Relaxed structures from a DFT study of CH3 adsorbed on Mo/N-terminated β-Mo2N(001)

They can include metastable forms and reference structures, such as a clean host or a free molecule. Learned potentials proposed many of the starting structures, and made any amorphous part.

A slab (CH3Mo72N36), relaxed in rev-vdW-DF2 with the first 72 atoms held:
112
Lattice="12.0037 0 0 -3.0009 9.0027 0 0 0 25" pbc="T T F"
Mo 1.511 1.5 6
Mo 7.512 1.5 6
Mo -1.49 4.501 6
Mo 4.511 4.501 6
Mo 1.51 7.502 6
Mo 7.512 7.502 6
N 0.01 0 6.094
N 6.012 0 6.094
N 3.011 3.001 6.094
N 9.013 3.001 6.094
N 0.01 6.002 6.094
N 6.012 6.002 6.094
Mo 4.511 1.5 6.188
Mo 10.513 1.5 6.188
Mo 1.511 4.501 6.188
Mo 7.512 4.501 6.188
Mo -1.49 7.502 6.188
Mo 4.511 7.502 6.188
Mo 3.011 0 7.997
Mo 9.013 0 7.997
Mo 0.01 3.001 7.997
Mo 6.012 3.001 7.997
Mo 3.011 6.002 7.997
Mo 9.013 6.002 7.997
N 1.511 1.5 8.091
N 7.512 1.5 8.091
N -1.49 4.501 8.091
N 4.511 4.501 8.091
N 1.51 7.502 8.091
N 7.512 7.502 8.091
Mo 0.01 0 8.185
Mo 6.012 0 8.185
Mo 3.011 3.001 8.185
Mo 9.013 3.001 8.185
Mo 0.01 6.002 8.185
Mo 6.012 6.002 8.185
Mo 4.511 1.5 9.993
Mo 10.513 1.5 9.993
Mo 1.511 4.501 9.993
Mo 7.512 4.501 9.993
Mo -1.49 7.502 9.993
Mo 4.511 7.502 9.993
N 3.011 0 10.088
N 9.013 0 10.088
N 0.01 3.001 10.088
N 6.012 3.001 10.088
N 3.011 6.002 10.088
N 9.013 6.002 10.088
Mo 1.511 1.5 10.182
Mo 7.512 1.5 10.182
Mo -1.49 4.501 10.182
Mo 4.511 4.501 10.182
Mo 1.51 7.502 10.182
Mo 7.512 7.502 10.182
Mo 0.01 0 11.99
Mo 6.012 0 11.99
Mo 3.011 3.001 11.99
Mo 9.013 3.001 11.99
Mo 0.01 6.002 11.99
Mo 6.012 6.002 11.99
N 4.511 1.5 12.084
N 10.513 1.5 12.084
N 1.511 4.501 12.084
N 7.512 4.501 12.084
N -1.49 7.502 12.084
N 4.511 7.502 12.084
Mo 3.011 0 12.178
Mo 9.013 0 12.178
Mo 0.01 3.001 12.178
Mo 6.012 3.001 12.178
Mo 3.011 6.002 12.178
Mo 9.013 6.002 12.178
N 0.008 5.995 14.045
N 0.009 0.006 14.058
N 6.009 0.002 14.053
N 3.012 3.001 14.063
N 9.009 3.003 14.068
N 6.01 6.004 14.06
Mo 1.504 7.499 14.12
Mo 1.526 1.497 14.165
Mo 4.541 1.529 14.247
Mo 7.518 1.498 14.165
Mo -1.465 4.506 14.174
Mo 4.527 4.486 14.159
Mo 7.509 7.502 14.159
Mo 10.522 1.519 14.267
Mo 1.497 4.508 14.276
Mo 7.514 4.512 14.267
Mo -1.491 7.524 14.256
Mo 4.502 7.501 14.26
Mo 6.045 0.041 16.049
Mo 0 3.001 16.006
Mo 6.01 2.989 15.983
Mo 3.025 5.968 15.976
Mo 8.979 5.984 15.966
Mo 6.005 8.994 15.978
Mo 11.982 0.05 16.051
Mo 2.999 3.009 16.056
Mo 9.011 3.01 16.065
Mo 5.991 6.025 16.057
Mo -0.048 6.12 16.102
Mo -0.057 8.88 16.055
N 1.617 7.491 16.221
N 1.512 1.509 16.326
N 7.539 1.518 16.345
N -1.487 4.514 16.317
N 4.536 4.48 16.334
N 7.517 7.509 16.325
C -0.488 7.716 17.959
H -0.242 6.616 18.153
H -1.471 7.862 18.43
H 0.286 8.207 18.578

A slab (CH3Mo72N36), relaxed in rev-vdW-DF2 with the first 72 atoms held:
112
Lattice="12.0037 0 0 -3.0009 9.0027 0 0 0 25" pbc="T T F"
Mo 1.511 1.5 6
Mo 7.512 1.5 6
Mo -1.49 4.501 6
Mo 4.511 4.501 6
Mo 1.51 7.502 6
Mo 7.512 7.502 6
N 0.01 0 6.094
N 6.012 0 6.094
N 3.011 3.001 6.094
N 9.013 3.001 6.094
N 0.01 6.002 6.094
N 6.012 6.002 6.094
Mo 4.511 1.5 6.188
Mo 10.513 1.5 6.188
Mo 1.511 4.501 6.188
Mo 7.512 4.501 6.188
Mo -1.49 7.502 6.188
Mo 4.511 7.502 6.188
Mo 3.011 0 7.997
Mo 9.013 0 7.997
Mo 0.01 3.001 7.997
Mo 6.012 3.001 7.997
Mo 3.011 6.002 7.997
Mo 9.013 6.002 7.997
N 1.511 1.5 8.091
N 7.512 1.5 8.091
N -1.49 4.501 8.091
N 4.511 4.501 8.091
N 1.51 7.502 8.091
N 7.512 7.502 8.091
Mo 0.01 0 8.185
Mo 6.012 0 8.185
Mo 3.011 3.001 8.185
Mo 9.013 3.001 8.185
Mo 0.01 6.002 8.185
Mo 6.012 6.002 8.185
Mo 4.511 1.5 9.993
Mo 10.513 1.5 9.993
Mo 1.511 4.501 9.993
Mo 7.512 4.501 9.993
Mo -1.49 7.502 9.993
Mo 4.511 7.502 9.993
N 3.011 0 10.088
N 9.013 0 10.088
N 0.01 3.001 10.088
N 6.012 3.001 10.088
N 3.011 6.002 10.088
N 9.013 6.002 10.088
Mo 1.511 1.5 10.182
Mo 7.512 1.5 10.182
Mo -1.49 4.501 10.182
Mo 4.511 4.501 10.182
Mo 1.51 7.502 10.182
Mo 7.512 7.502 10.182
Mo 0.01 0 11.99
Mo 6.012 0 11.99
Mo 3.011 3.001 11.99
Mo 9.013 3.001 11.99
Mo 0.01 6.002 11.99
Mo 6.012 6.002 11.99
N 4.511 1.5 12.084
N 10.513 1.5 12.084
N 1.511 4.501 12.084
N 7.512 4.501 12.084
N -1.49 7.502 12.084
N 4.511 7.502 12.084
Mo 3.011 0 12.178
Mo 9.013 0 12.178
Mo 0.01 3.001 12.178
Mo 6.012 3.001 12.178
Mo 3.011 6.002 12.178
Mo 9.013 6.002 12.178
N 3.009 8.997 14.045
N 0.008 0.002 14.06
Mo 7.506 1.498 14.121
N 3.01 3.007 14.058
N 9.01 3.003 14.053
N 0.006 6.004 14.068
N 6.013 6.002 14.062
Mo 1.507 1.5 14.159
Mo -1.486 4.499 14.165
Mo 4.528 4.497 14.166
Mo 7.542 4.53 14.247
Mo 1.535 7.508 14.174
Mo 7.527 7.487 14.159
Mo 4.51 1.523 14.255
Mo 10.503 1.499 14.26
Mo 1.519 4.52 14.266
Mo -1.489 7.513 14.267
Mo 4.498 7.51 14.275
Mo 0.004 2.993 15.978
Mo 9.045 3.042 16.049
Mo 3 6.003 16.006
Mo 9.011 5.99 15.983
Mo -0.023 8.985 15.966
Mo 6.026 8.969 15.976
Mo 11.993 0.024 16.057
Mo 5.953 0.118 16.102
Mo 5.944 2.878 16.057
Mo 2.979 3.051 16.052
Mo 0.008 6.011 16.065
Mo 6 6.01 16.056
N 7.618 1.489 16.221
N 1.515 1.507 16.325
N -1.464 4.519 16.345
N 4.512 4.511 16.326
N 1.513 7.516 16.318
N 7.537 7.481 16.334
C 5.512 1.704 17.957
H 5.769 0.606 18.153
H 4.53 1.844 18.43
H 6.286 2.203 18.571

A slab (CH3Mo72N36), relaxed in rev-vdW-DF2 with the first 72 atoms held:
112
Lattice="12.0037 0 0 -3.0009 9.0027 0 0 0 25" pbc="T T F"
Mo 1.511 1.5 6
Mo 7.512 1.5 6
Mo -1.49 4.501 6
Mo 4.511 4.501 6
Mo 1.51 7.502 6
Mo 7.512 7.502 6
N 0.01 0 6.094
N 6.012 0 6.094
N 3.011 3.001 6.094
N 9.013 3.001 6.094
N 0.01 6.002 6.094
N 6.012 6.002 6.094
Mo 4.511 1.5 6.188
Mo 10.513 1.5 6.188
Mo 1.511 4.501 6.188
Mo 7.512 4.501 6.188
Mo -1.49 7.502 6.188
Mo 4.511 7.502 6.188
Mo 3.011 0 7.997
Mo 9.013 0 7.997
Mo 0.01 3.001 7.997
Mo 6.012 3.001 7.997
Mo 3.011 6.002 7.997
Mo 9.013 6.002 7.997
N 1.511 1.5 8.091
N 7.512 1.5 8.091
N -1.49 4.501 8.091
N 4.511 4.501 8.091
N 1.51 7.502 8.091
N 7.512 7.502 8.091
Mo 0.01 0 8.185
Mo 6.012 0 8.185
Mo 3.011 3.001 8.185
Mo 9.013 3.001 8.185
Mo 0.01 6.002 8.185
Mo 6.012 6.002 8.185
Mo 4.511 1.5 9.993
Mo 10.513 1.5 9.993
Mo 1.511 4.501 9.993
Mo 7.512 4.501 9.993
Mo -1.49 7.502 9.993
Mo 4.511 7.502 9.993
N 3.011 0 10.088
N 9.013 0 10.088
N 0.01 3.001 10.088
N 6.012 3.001 10.088
N 3.011 6.002 10.088
N 9.013 6.002 10.088
Mo 1.511 1.5 10.182
Mo 7.512 1.5 10.182
Mo -1.49 4.501 10.182
Mo 4.511 4.501 10.182
Mo 1.51 7.502 10.182
Mo 7.512 7.502 10.182
Mo 0.01 0 11.99
Mo 6.012 0 11.99
Mo 3.011 3.001 11.99
Mo 9.013 3.001 11.99
Mo 0.01 6.002 11.99
Mo 6.012 6.002 11.99
N 4.511 1.5 12.084
N 10.513 1.5 12.084
N 1.511 4.501 12.084
N 7.512 4.501 12.084
N -1.49 7.502 12.084
N 4.511 7.502 12.084
Mo 3.011 0 12.178
Mo 9.013 0 12.178
Mo 0.01 3.001 12.178
Mo 6.012 3.001 12.178
Mo 3.011 6.002 12.178
Mo 9.013 6.002 12.178
N 6.011 0.005 14.056
Mo 1.511 1.5 14.14
N 3.014 2.999 14.055
N 9.012 3.001 14.065
N 0.007 6.003 14.057
N 6.012 6.002 14.064
Mo 1.514 7.499 14.138
N -2.991 8.998 14.054
Mo 7.515 1.5 14.162
Mo -1.492 4.503 14.158
Mo 4.515 4.498 14.158
Mo 7.511 7.501 14.161
Mo 4.51 1.501 14.271
Mo 10.515 1.505 14.263
Mo 1.51 4.501 14.266
Mo 7.511 4.502 14.268
Mo -1.49 7.506 14.272
Mo 4.508 7.498 14.263
Mo 9.012 -0.001 15.98
Mo 11.985 0.019 16.048
Mo 0.006 3.001 15.983
Mo 2.994 3.03 16.05
Mo 6.016 3.001 15.977
Mo 3.015 6.002 15.982
Mo 9.009 6.002 15.976
Mo 3.034 8.991 16.049
Mo 9.014 2.999 16.062
Mo 0.019 5.981 16.051
Mo 6.007 6.007 16.061
Mo 0.011 9 16.065
N 1.492 1.52 16.283
N 7.514 1.498 16.334
N -1.496 4.508 16.331
N 4.518 4.494 16.331
N 1.534 7.478 16.28
N 7.511 7.505 16.332
C 2.981 0.019 18.266
H 3.3 1.006 18.64
H -1.042 8.839 18.641
H 0.648 8.258 18.692

A slab (CH3Mo72N36), relaxed in rev-vdW-DF2 with the first 72 atoms held:
112
Lattice="12.0037 0 0 -3.0009 9.0027 0 0 0 25" pbc="T T F"
Mo 1.511 1.5 6
Mo 7.512 1.5 6
Mo -1.49 4.501 6
Mo 4.511 4.501 6
Mo 1.51 7.502 6
Mo 7.512 7.502 6
N 0.01 0 6.094
N 6.012 0 6.094
N 3.011 3.001 6.094
N 9.013 3.001 6.094
N 0.01 6.002 6.094
N 6.012 6.002 6.094
Mo 4.511 1.5 6.188
Mo 10.513 1.5 6.188
Mo 1.511 4.501 6.188
Mo 7.512 4.501 6.188
Mo -1.49 7.502 6.188
Mo 4.511 7.502 6.188
Mo 3.011 0 7.997
Mo 9.013 0 7.997
Mo 0.01 3.001 7.997
Mo 6.012 3.001 7.997
Mo 3.011 6.002 7.997
Mo 9.013 6.002 7.997
N 1.511 1.5 8.091
N 7.512 1.5 8.091
N -1.49 4.501 8.091
N 4.511 4.501 8.091
N 1.51 7.502 8.091
N 7.512 7.502 8.091
Mo 0.01 0 8.185
Mo 6.012 0 8.185
Mo 3.011 3.001 8.185
Mo 9.013 3.001 8.185
Mo 0.01 6.002 8.185
Mo 6.012 6.002 8.185
Mo 4.511 1.5 9.993
Mo 10.513 1.5 9.993
Mo 1.511 4.501 9.993
Mo 7.512 4.501 9.993
Mo -1.49 7.502 9.993
Mo 4.511 7.502 9.993
N 3.011 0 10.088
N 9.013 0 10.088
N 0.01 3.001 10.088
N 6.012 3.001 10.088
N 3.011 6.002 10.088
N 9.013 6.002 10.088
Mo 1.511 1.5 10.182
Mo 7.512 1.5 10.182
Mo -1.49 4.501 10.182
Mo 4.511 4.501 10.182
Mo 1.51 7.502 10.182
Mo 7.512 7.502 10.182
Mo 0.01 0 11.99
Mo 6.012 0 11.99
Mo 3.011 3.001 11.99
Mo 9.013 3.001 11.99
Mo 0.01 6.002 11.99
Mo 6.012 6.002 11.99
N 4.511 1.5 12.084
N 10.513 1.5 12.084
N 1.511 4.501 12.084
N 7.512 4.501 12.084
N -1.49 7.502 12.084
N 4.511 7.502 12.084
Mo 3.011 0 12.178
Mo 9.013 0 12.178
Mo 0.01 3.001 12.178
Mo 6.012 3.001 12.178
Mo 3.011 6.002 12.178
Mo 9.013 6.002 12.178
N 3.019 3.002 14.047
N 0.004 0.008 14.056
Mo 1.518 1.506 14.124
N 9.012 3.003 14.067
N 0.004 6.001 14.055
N 6.017 6.002 14.065
N 3.02 8.994 14.061
Mo 4.505 1.509 14.25
Mo 7.523 1.491 14.164
Mo -1.482 4.484 14.175
Mo 1.503 4.513 14.249
Mo 4.508 4.471 14.172
Mo 1.526 7.491 14.16
Mo 7.516 7.502 14.165
Mo 10.499 1.494 14.266
Mo 7.5 4.499 14.268
Mo -1.49 7.512 14.257
Mo 4.507 7.497 14.272
Mo 9.016 0.008 15.983
Mo 6.012 3.005 15.988
Mo 0.096 3.05 16.023
Mo -0.035 6.049 16.044
Mo 3.025 6.017 15.971
Mo 9.018 6.005 15.985
Mo 0.028 8.996 15.967
Mo 5.98 0.026 16.055
Mo 8.996 3.003 16.063
Mo 2.897 3.067 16.119
Mo 6.005 6.002 16.062
Mo 8.974 8.96 16.055
N 1.51 1.407 16.224
N 7.507 1.494 16.334
N -1.501 4.505 16.326
N 4.51 4.489 16.321
N 1.524 7.484 16.333
N 7.486 7.482 16.343
C 1.672 3.556 17.951
H 0.581 3.253 18.091
H 1.751 4.555 18.404
H 2.174 2.82 18.61

A slab (CH3Mo72N36), relaxed in rev-vdW-DF2 with the first 72 atoms held:
112
Lattice="12.0037 0 0 -3.0009 9.0027 0 0 0 25" pbc="T T F"
Mo 1.511 1.5 6
Mo 7.512 1.5 6
Mo -1.49 4.501 6
Mo 4.511 4.501 6
Mo 1.51 7.502 6
Mo 7.512 7.502 6
N 0.01 0 6.094
N 6.012 0 6.094
N 3.011 3.001 6.094
N 9.013 3.001 6.094
N 0.01 6.002 6.094
N 6.012 6.002 6.094
Mo 4.511 1.5 6.188
Mo 10.513 1.5 6.188
Mo 1.511 4.501 6.188
Mo 7.512 4.501 6.188
Mo -1.49 7.502 6.188
Mo 4.511 7.502 6.188
Mo 3.011 0 7.997
Mo 9.013 0 7.997
Mo 0.01 3.001 7.997
Mo 6.012 3.001 7.997
Mo 3.011 6.002 7.997
Mo 9.013 6.002 7.997
N 1.511 1.5 8.091
N 7.512 1.5 8.091
N -1.49 4.501 8.091
N 4.511 4.501 8.091
N 1.51 7.502 8.091
N 7.512 7.502 8.091
Mo 0.01 0 8.185
Mo 6.012 0 8.185
Mo 3.011 3.001 8.185
Mo 9.013 3.001 8.185
Mo 0.01 6.002 8.185
Mo 6.012 6.002 8.185
Mo 4.511 1.5 9.993
Mo 10.513 1.5 9.993
Mo 1.511 4.501 9.993
Mo 7.512 4.501 9.993
Mo -1.49 7.502 9.993
Mo 4.511 7.502 9.993
N 3.011 0 10.088
N 9.013 0 10.088
N 0.01 3.001 10.088
N 6.012 3.001 10.088
N 3.011 6.002 10.088
N 9.013 6.002 10.088
Mo 1.511 1.5 10.182
Mo 7.512 1.5 10.182
Mo -1.49 4.501 10.182
Mo 4.511 4.501 10.182
Mo 1.51 7.502 10.182
Mo 7.512 7.502 10.182
Mo 0.01 0 11.99
Mo 6.012 0 11.99
Mo 3.011 3.001 11.99
Mo 9.013 3.001 11.99
Mo 0.01 6.002 11.99
Mo 6.012 6.002 11.99
N 4.511 1.5 12.084
N 10.513 1.5 12.084
N 1.511 4.501 12.084
N 7.512 4.501 12.084
N -1.49 7.502 12.084
N 4.511 7.502 12.084
Mo 3.011 0 12.178
Mo 9.013 0 12.178
Mo 0.01 3.001 12.178
Mo 6.012 3.001 12.178
Mo 3.011 6.002 12.178
Mo 9.013 6.002 12.178
N 0.008 0.001 14.057
N 6.013 0 14.064
Mo 1.515 1.496 14.137
N 3.011 3.005 14.056
N 9.013 2.996 14.054
Mo -1.49 4.501 14.14
N 0.014 6 14.055
N 6.012 6.001 14.065
Mo 7.512 1.499 14.161
Mo 4.514 4.5 14.162
Mo 1.515 7.499 14.157
Mo 7.511 7.504 14.158
Mo 4.509 1.496 14.263
Mo 10.512 1.502 14.271
Mo 1.509 4.5 14.271
Mo 7.515 4.506 14.263
Mo -1.49 7.502 14.266
Mo 4.512 7.502 14.268
Mo 3.016 -0.001 15.983
Mo 9.01 0 15.977
Mo 3.034 2.99 16.049
Mo 6.012 3 15.98
Mo 8.984 3.019 16.048
Mo -0.006 6.03 16.05
Mo 3.015 6.001 15.976
Mo 9.01 6.001 15.984
Mo 6.007 0.005 16.061
Mo 0.012 2.998 16.065
Mo 6.014 5.999 16.062
Mo -2.982 8.981 16.051
N 1.534 1.475 16.28
N 7.511 1.502 16.332
N -1.508 4.52 16.283
N 4.514 4.498 16.334
N 1.518 7.494 16.331
N 7.507 7.508 16.331
C -0.012 3.027 18.266
H 10.991 2.755 18.642
H 0.218 4.039 18.64
H 0.72 2.325 18.693
